Relaxed structures: amorphous Al71Si18B11 oxide

A learned potential made each cell by melting and quenching, and DFT then relaxed it at 0 K.

A cell of the glass, with its volume free (Al28B4O62Si7), relaxed in r2SCAN+rVV10:
101
Lattice="10.5781 0 0 0 10.5781 0 0 0 10.5781" pbc="T T T"
O 5.902 4.602 0.209
Al 7.743 4.824 0.155
O 2.577 8.981 0.428
Al 0.194 5.813 0.577
O 9.542 9.876 0.791
Al 3.703 6.528 0.999
O 4.827 2.362 1.341
O 0.751 4.36 1.3
O 3.672 4.699 1.321
B 2.407 9.892 1.44
O 2.813 0.59 1.463
Si 5.089 3.937 1.492
O 5.326 9.716 1.484
Al 5.689 0.831 1.645
O 7.948 5.474 1.777
O 5.035 7.155 1.88
O 7.472 8.27 1.924
O 2.259 6.482 2.009
O 10.308 6.952 1.953
Al 2.14 4.648 2.183
Al 8.662 9.79 2.22
O 7.41 0.61 2.313
Si 5.875 8.449 2.265
Al 8.621 7.009 2.645
O 1.759 9.333 2.563
Al 1.188 7.655 2.723
Al 3.156 1.558 2.874
O 5.721 4.313 2.9
O 4.787 0.912 3.318
O 8.101 3.065 3.331
O 2.571 3.314 3.322
Al 7.379 4.639 3.277
O 9.212 8.689 3.506
O 9.536 0.841 3.555
Si 8.057 1.515 3.555
O 1.91 0.933 3.991
O 5.864 8.754 3.993
O 7.986 6.101 4.106
O 1.785 7.871 4.41
Al 1.997 9.685 4.37
Al 5.389 10.444 4.605
Al 0.295 1.093 4.745
O 7.078 1.01 4.807
O 1.614 5.267 4.761
Si 2.217 3.789 4.898
Al 9.663 8.891 5.194
O 3.568 10.014 5.199
O 0.492 9.974 5.292
O 0.937 2.858 5.446
O 10.065 7.168 5.415
O 4.851 6.244 5.456
Al 5.922 7.565 5.519
O 9.29 4.341 5.618
Al 1.212 6.759 5.64
O 3.552 3.598 5.731
O 6.365 3.724 5.742
Al 8.761 6.022 5.776
Al 4.948 4.65 6.048
B 3.717 0.466 6.114
O 5.006 0.955 6.063
O 9.642 1.631 6.095
Al 6.398 2.073 6.121
O 8.577 9.579 6.333
Si 10.117 3.208 6.35
O 7.361 6.978 6.416
O 5.368 8.842 6.62
O 2.794 0.921 6.962
Al 8.673 0.502 7.108
O 1.253 7.266 7.308
O 7.303 1.614 7.555
O 2.583 5.269 7.629
O 9.322 6.065 7.677
O 10.191 3.445 7.917
O 4.753 4.461 7.943
B 3.331 4.234 8.003
Al 7.664 7.01 8.179
Si 4.945 8.599 8.153
O 3.312 8.425 8.438
Si 3.06 1.547 8.477
O 2.748 3.113 8.498
Al 10.453 7.371 8.481
Al 2.443 6.685 8.627
O 5.828 7.304 8.639
Al 9.118 4.56 8.724
O 8.989 0.471 8.87
O 4.642 1.462 8.866
O 7.255 5.431 8.97
O 8.781 8.112 9.014
O 0.474 9.069 8.989
O 5.452 9.818 9.075
Al 5.422 5.56 9.233
Al 7.781 1.707 9.323
B 5.478 0.545 9.402
O 2.174 0.616 9.376
Al 2.114 9.482 9.4
Al 9.527 9.594 9.706
O 8.216 3.283 9.839
O 3.815 6.263 9.837
O 1.017 6.608 9.75
O 9.37 5.434 10.229
O 6.459 0.984 10.299

A cell of the glass, with its volume free (Al27B5O62Si7), relaxed in r2SCAN+rVV10:
101
Lattice="10.6803 0 0 0 10.6803 0 0 0 10.6803" pbc="T T T"
O 2.064 0.836 0.102
O 10.066 6.585 0.083
O 8.654 9.402 0.175
Al 2.288 2.659 0.294
O 1.96 6.593 0.297
O 7.834 4.34 0.549
Al 1.551 9.885 0.615
O 9.761 2.511 0.881
O 3.377 4.175 1.026
O 6.456 9.491 0.975
B 7.697 9.999 1.025
Si 0.606 6.507 1.186
Al 4.841 10.078 1.258
O 3.001 9.255 1.446
O 4.886 1.092 1.621
O 0.161 10.236 1.746
O 8.109 0.378 1.781
Al 9.715 0.987 1.794
O 1.56 2.742 1.934
O 4.363 7.013 1.953
O 0.586 7.922 1.99
O 0.599 5.167 2.1
Al 10.471 3.559 2.197
Al 7.229 4.184 2.191
B 10.413 8.958 2.255
O 5.966 5.33 2.439
B 4.782 5.882 2.6
Si 3.528 8.257 2.62
Al 2.811 4.03 2.745
Si 5.086 1.806 3.006
O 8.888 4.266 2.991
O 9.341 8.819 2.997
O 4.72 9.316 3.026
O 10.359 1.933 3.248
O 6.443 2.776 3.162
O 3.678 2.517 3.356
Al 1.798 1.926 3.51
O 3.794 5.338 3.551
O 2.661 7.739 3.84
O 1.946 0.302 3.954
O 1.681 3.543 4.221
O 5.57 0.813 4.265
O 7.111 8.759 4.394
Al 8.77 9.559 4.439
Al 5.624 9.688 4.468
O 8.206 0.564 4.604
Si 8.823 4.53 4.669
Al 9.685 1.527 4.85
Al 7.011 1.854 4.819
O 7.848 5.78 4.818
Al 3.009 6.373 4.845
B 1.2 10.299 4.857
O 10.483 10.441 4.889
O 8.371 2.984 5.083
O 10.18 4.755 5.426
Al 7.627 7.376 5.457
Al 0.993 3.96 5.8
O 1.87 9.536 5.767
O 1.899 5.557 5.893
O 9.02 8.474 5.899
O 4.934 9.22 5.967
O 0.12 2.126 6.059
O 3.839 6.83 6.352
O 6.556 1.773 6.572
O 6.475 7.176 6.698
Si 5.035 7.845 6.838
O 4.347 2.661 7.012
B 5.313 1.761 7.196
Al 9.546 9.439 7.243
O 8.837 0.403 7.345
Si 1.851 9.571 7.383
O 1.576 3.588 7.477
Al 2.303 6.284 7.501
Al 10.404 1.324 7.585
O 0.391 10.308 7.646
O 1.732 8.005 7.812
O 2.901 10.563 8.04
Al 3.238 3.485 8.085
O 5.396 0.731 8.168
Al 7.319 0.846 8.169
O 4.689 8.209 8.36
O 0.762 5.928 8.462
O 9.448 8.307 8.603
O 3.339 5.206 8.674
Al 0.32 4.16 8.774
O 7.119 9.615 8.763
O 10.329 2.399 8.901
Al 5.322 9.705 8.855
O 9.274 4.534 9.212
Al 0.418 7.525 9.249
Al 3.318 0.71 9.496
O 7.645 1.878 9.469
O 3.403 2.461 9.512
Si 8.114 8.529 9.596
O 7.54 7.071 9.892
Al 8.865 2.944 10.017
O 0.94 8.956 10.047
O 1.369 3.974 10.197
O 4.424 10.25 10.222
Al 8.526 5.694 10.297
Al 2.714 5.169 10.374

A cell of the glass, with its volume free (Al28B4O62Si7), relaxed in r2SCAN+rVV10:
101
Lattice="10.5769 0 0 0 10.5769 0 0 0 10.5769" pbc="T T T"
O 8.812 2.957 0.309
Al 6.699 0.371 0.396
O 7.038 9.219 0.438
Al 3.556 7.182 0.643
Si 8.613 8.685 0.603
O 9.613 10.054 0.678
Al 2.32 1.881 0.765
O 0.148 4.66 0.886
O 5.311 4.373 1.125
Al 6.318 5.734 1.175
O 5.238 7.14 1.165
O 5.157 10.551 1.22
O 2.413 6.13 1.303
Si 1.928 9.274 1.439
O 2.437 3.564 1.465
O 3.482 8.78 1.518
O 1.573 0.381 1.569
Al 5.516 8.816 1.611
O 7.518 1.118 1.668
Si 1.504 4.908 1.699
Si 8.418 2.415 1.774
O 3.949 1.845 1.853
Al 10.351 0.327 2.003
O 8.598 7.918 1.985
Al 4.177 3.603 2.074
B 4.744 0.794 2.275
O 9.833 1.966 2.464
O 7.566 3.497 2.608
O 1.057 8.659 2.617
O 7.151 5.975 2.826
O 6.279 8.734 3.23
O 1.426 5.076 3.354
O 5.074 0.541 3.518
Al 7.725 7.628 3.501
Si 7.925 4.732 3.561
O 4.137 4.318 3.667
O 9.469 4.944 3.704
O 10.026 10.403 3.65
Al 0.162 8.837 4.086
Al 2.965 5.564 4.205
O 3.297 7.208 4.318
O 9.363 7.787 4.447
Al 9.866 1.397 4.518
Al 5.785 9.866 4.521
O 0.596 2.653 4.609
Al 0.264 4.363 4.558
O 8.327 2.087 4.869
O 7.334 4.517 5.107
O 5.675 2.516 5.179
Al 4.222 3.507 5.307
O 7.091 7.202 5.298
O 3.159 2.019 5.439
Al 3 8.378 5.522
O 1.28 8.935 5.474
O 4.248 9.699 5.493
Si 7.166 2.882 5.61
O 7.122 10.019 5.613
O 2.762 4.618 5.674
O 0.062 0.732 5.994
Al 1.446 1.868 6.006
Al 8.665 7.654 6.057
O 0.261 4.82 6.221
Al 3.804 0.64 6.32
Al 6.783 5.851 6.42
O 5.239 4.843 6.525
B 7.951 10.075 6.715
O 9.085 9.21 6.752
Al 0.558 9.904 6.999
O 8.594 6.19 7.081
O 3.339 7.738 7.141
O 2.252 0.364 7.179
O 7.289 2.934 7.213
Al 1.969 4.453 7.262
O 4.913 1.181 7.546
O 1.406 2.771 7.543
Al 10.066 5.372 7.694
O 7.714 0.253 7.79
B 4.782 4.6 7.847
Al 6.623 1.563 8.023
O 3.534 4.261 8.127
O 6.123 6.875 8.062
O 0.794 8.443 8.07
O 1.222 5.803 8.217
Al 2.075 7.309 8.376
Al 4.655 7.914 8.363
O 0.222 0.177 8.691
Al 1.461 1.433 8.73
O 5.755 4.7 8.841
O 9.814 4.221 8.936
B 6.389 5.883 9.11
O 4.782 9.455 9.068
Al 4.482 0.554 9.176
O 3.49 7.109 9.489
Al 0.047 9.211 9.563
O 6.064 1.332 9.698
O 2.967 1.229 9.795
O 9.268 8.105 9.84
O 7.099 6.089 10.218
O 0.824 2.403 10.269
Si 10.205 3.579 10.323
O 1.462 8.807 10.559

A cell of the glass, with its volume free (Al28B4O62Si7), relaxed in r2SCAN+rVV10:
101
Lattice="10.3351 0 0 0 10.3351 0 0 0 10.3351" pbc="T T T"
Al 7.114 5.027 0.178
Si 8.973 2.507 0.26
O 4.467 4.891 0.286
O 5.636 9.184 0.274
O 0.93 9.702 0.259
O 0.193 2.671 0.444
Al 9.36 10.079 0.522
Al 4.958 3.049 0.734
O 3.24 7.906 0.702
O 2.491 1.417 0.921
O 2.167 4.393 0.91
O 7.606 6.636 0.859
Al 1.353 8.179 1.108
O 6.074 1.646 1.291
B 3.487 4.805 1.318
O 6.46 3.9 1.423
O 10.178 5.176 1.375
O 7.807 9.454 1.407
Al 1.592 2.79 1.451
Al 6.259 10.252 1.578
O 8.357 2.553 1.831
Al 9.141 6.545 1.802
B 6.901 2.648 2.05
O 10.103 8.062 2.019
O 9.832 0.463 2.169
O 3.843 3.609 2.192
O 3.441 5.931 2.307
Si 3.684 7.551 2.264
O 5.068 8.062 2.836
O 2.343 8.448 2.754
O 0.755 2.916 2.977
Al 9.398 9.358 3.1
Al 9.512 2.019 3.181
Al 10.291 4.61 3.254
O 6.131 0.025 3.391
O 6.628 2.432 3.44
O 8.994 5.885 3.401
Al 3.309 4.443 3.762
B 6.211 1.275 4.017
O 1.591 5.2 4.03
O 8.122 8.513 3.956
Al 6.308 8.397 4.093
O 9.184 3.527 4.306
Al 2.14 9.093 4.436
O 0.429 9.615 4.43
O 8.913 0.973 4.484
O 6.786 6.563 4.479
O 4.423 5.389 4.696
O 3.433 2.974 4.835
Al 8.607 6.942 4.808
O 3.078 0.098 5.146
O 0.008 6.993 5.117
Si 1.468 6.416 5.226
O 2.559 7.598 5.163
O 5.742 1.387 5.316
Si 5.834 5.602 5.374
Si 9.969 0.303 5.487
O 6.367 3.994 5.648
O 5.494 8.819 5.621
Al 2.488 1.778 5.811
Al 8.255 3.64 5.778
Al 4.719 0.051 6.004
Al 4.836 3.043 6.01
O 0.767 1.291 6.09
O 8.307 7.638 6.52
O 1.756 5.627 6.58
O 9.126 9.853 6.582
O 8.304 5.119 6.735
O 5.877 6.439 6.77
O 3.985 1.616 6.927
B 9.32 8.52 6.892
O 1.93 3.125 6.974
O 9.128 2.852 7.186
O 4.197 4.353 7.249
Si 2.549 4.553 7.438
Al 5.532 8.148 7.374
O 0.111 8.174 7.549
Al 0.471 2.447 7.731
Al 7.464 6.437 7.771
O 5.077 9.899 7.751
Al 9.069 4.424 8.242
Al 4.36 0.988 8.563
O 4.315 7.376 8.561
O 6.851 7.945 8.589
O 0.392 4.134 8.715
O 1.22 1.261 8.765
O 2.65 5.196 8.915
Al 4.52 5.521 8.869
O 8.928 6.121 8.866
O 6.335 5.358 8.979
Al 10.018 7.489 9.048
O 3.248 10.154 9.412
O 4.684 2.338 9.517
Al 4.175 8.653 9.746
O 8.267 3.766 9.802
O 9.017 8.655 9.841
O 8.68 1.087 9.941
Si 1.891 0.565 10.023
Al 1.055 5.128 10.101
O 0.932 6.949 10.159
Al 7.31 8.28 10.287

A cell of the glass, with its volume free (Al28B4O62Si7), relaxed in r2SCAN+rVV10:
101
Lattice="10.5153 0 0 0 10.5153 0 0 0 10.5153" pbc="T T T"
Al 4.141 1.762 0.091
Al 1.133 0.422 0.154
O 2.99 0.393 0.178
B 6.71 2.901 0.499
O 9.924 10.04 0.523
O 5.861 1.729 0.686
Al 10.197 8.388 0.884
Si 8.8 0.554 1.093
O 2.492 6.109 1.053
O 8.805 7.317 1.154
O 4.989 6.998 1.296
Al 4.356 8.667 1.298
O 7.565 3.209 1.498
O 7.502 10.3 1.622
O 1.214 0.465 1.903
O 2.737 8.753 1.924
O 3.763 1.895 1.983
Al 3.953 5.761 2.02
Al 6.062 0.626 2.06
Al 2.948 0.181 2.223
O 4.797 4.303 2.251
Al 1.802 7.235 2.334
O 4.768 10.043 2.285
O 9.34 1.415 2.388
O 0.294 8.255 2.487
O 0.366 5.83 2.803
Si 4.691 2.868 2.93
Al 7.945 2.508 3.128
Al 9.631 7.072 3.105
O 6.099 2.001 3.188
Al 0.46 1.054 3.345
O 3.149 6.535 3.427
O 8.755 4.091 3.658
Al 0.037 4.431 3.727
O 2.356 0.724 3.937
O 0.556 2.757 3.873
O 8.152 6.329 3.924
B 7.749 4.99 4.06
O 3.984 2.918 4.365
O 6.606 4.591 4.63
O 8.063 1.656 4.668
O 10.199 0.155 4.825
O 9.987 7.668 4.807
Si 3.255 1.623 5.019
Al 3.251 7.161 5.046
O 2.073 8.471 5.16
O 0.667 4.743 5.4
O 4.227 0.511 5.627
Al 0.813 2.979 5.637
Al 8.693 6.815 5.649
Al 0.418 9.092 5.593
Si 9.032 1.043 5.739
O 4.499 8.281 5.709
Al 3.273 9.616 6.029
O 2.271 2.306 6.067
O 7.609 8.011 6.23
O 2.996 5.972 6.252
O 9.852 2.391 6.415
Al 6.506 4.614 6.441
O 8.305 5.296 6.474
O 1.557 10.331 6.552
Al 5.918 7.884 6.67
O 8.46 0.198 6.961
Al 1.391 5.472 6.96
O 5.64 6.182 6.977
O 10.061 8.635 7.1
O 7.329 3.141 7.269
Al 8.965 3.765 7.321
O 5.039 3.862 7.323
Al 4.067 5.32 7.568
Al 8.259 9.076 7.555
O 10.429 4.747 7.741
O 2.494 4.311 7.865
O 6.294 9.135 7.91
O 3.451 9.877 7.915
Si 2.018 0.229 8.038
O 1.362 6.839 8.158
Al 5.958 2.766 8.371
O 1.984 1.786 8.492
Al 0.314 8.22 8.653
Al 5.019 10.018 8.773
O 5.097 1.263 8.906
Si 2.152 3.321 9.123
O 1.026 9.955 9.075
O 9.392 3.379 9.153
B 10.239 4.641 9.189
O 3.86 6.24 9.184
O 8.925 8.162 9.161
O 1.064 4.49 9.82
O 9.45 5.663 9.769
Al 2.01 6.285 9.844
O 6.886 6.602 9.769
B 9.623 2.266 9.934
O 6.457 3.545 9.86
Al 5.243 7.014 10.023
O 3.384 3.249 10.12
Si 8.417 6.837 10.099
O 4.89 8.819 10.115
O 8.549 1.461 10.258
O 0.851 7.687 10.334
O 0.356 1.989 10.352

A cell of the glass, with its volume free (Al27B5O62Si7), relaxed in r2SCAN+rVV10:
101
Lattice="10.4654 0 0 0 10.4654 0 0 0 10.4654" pbc="T T T"
O 10.359 2.169 0.235
O 3.558 3.936 0.206
Al 2.288 9.434 0.2
B 4.83 3.552 0.329
O 9.718 5.039 0.504
O 3.759 8.161 0.509
B 8.387 9.182 0.48
Al 7.172 3.135 0.56
O 6.043 6.335 0.643
Al 5.713 8.046 0.654
O 6.93 9.552 0.691
O 1.802 5.883 0.784
O 7.535 1.445 0.929
O 8.307 7.736 0.889
O 2.593 0.478 1.024
O 5.656 3.822 1.432
O 9.354 9.951 1.398
O 1.51 8.445 1.528
Al 9.306 1.531 1.568
Si 6.663 0.325 1.726
O 5.093 0.645 1.683
O 8.572 3.366 1.717
Al 2.72 7.067 1.653
B 9.346 4.502 1.787
Al 5.456 5.553 2.046
Si 3.574 0.709 2.269
Al 0.066 8.975 2.434
O 3.934 6.184 2.466
O 5.907 8.239 2.484
Al 7.671 7.509 2.679
O 9.548 7.583 2.899
O 3.279 2.104 2.997
O 9.623 5.011 2.985
O 10.028 1.409 3.146
O 6.924 5.805 3.133
O 7.322 0.2 3.151
O 3.465 9.952 3.412
Al 4.833 8.719 3.809
Al 10.289 6.342 3.887
O 0.824 9.228 4.015
B 3.887 2.668 4.138
O 1.401 5.909 4.232
O 7.042 3.701 4.329
B 7.24 5.01 4.261
O 7.599 8.167 4.389
O 3.533 3.916 4.465
Si 10.049 1.082 4.706
O 3.89 7.601 4.673
Al 7.401 10.021 4.782
O 4.782 1.971 4.857
Al 2.231 10.037 4.877
O 5.663 9.608 5.03
Al 2.238 4.754 5.15
O 9.204 10.171 5.119
O 1.061 0.891 5.336
O 7.724 5.689 5.378
O 9.277 2.38 5.533
O 9.741 7.227 5.486
Si 8.094 7.252 5.643
Al 7.402 2.619 5.651
Al 0.056 8.865 5.728
O 6.972 0.969 5.816
Al 5.154 0.616 5.872
Si 3.135 7.459 6.049
O 1.853 8.448 6.055
O 3.417 10.461 6.151
O 1.395 3.658 6.366
O 2.954 5.831 6.375
Al 10.193 3.218 6.795
O 7.493 7.923 6.935
O 6.838 3.288 7.211
O 4.17 7.588 7.326
O 10.236 9.27 7.405
Al 4.264 5.585 7.62
O 4.974 1.077 7.682
O 3.966 3.776 7.746
O 9.374 4.46 7.684
Al 3.377 0.302 7.879
Al 2.266 3.245 7.874
O 6.013 5.645 7.875
Al 5.395 2.718 8.072
Al 7.648 4.674 8.175
O 10.383 2.267 8.253
Al 6.786 7.219 8.355
O 2.351 1.594 8.545
O 8.091 6.265 9.02
Si 10.162 8.983 8.953
O 3.093 9.443 8.989
Al 3.972 7.908 9.083
O 1.449 4.196 9.189
O 3.403 6.095 9.159
O 5.703 8.181 9.31
Al 0.79 1.303 9.437
Al 9.855 3.624 9.513
O 0.087 7.521 9.521
O 8.029 3.617 9.597
O 8.692 9.342 9.57
O 0.757 10.038 9.737
O 5.57 2.873 9.85
Si 2.504 5.062 10.117
Al 9.248 6.625 10.268
